Relaxed crystal structures

YZn2 (Fd-3m), relaxed in PBEsol:
{"group": "Fd-3m", "origin": 2, "cell": {"a": 7.6}, "sites": [["Y", "8b", 0.375, 0.375, 0.375], ["Zn", "16c", 0, 0, 0]]}

YMg2 (I4/mmm), relaxed in PBEsol:
{"group": "I4/mmm", "cell": {"a": 3.379, "c": 13.294}, "sites": [["Y", "2a", 0, 0, 0], ["Mg", "4e", 0, 0, 0.3257]]}
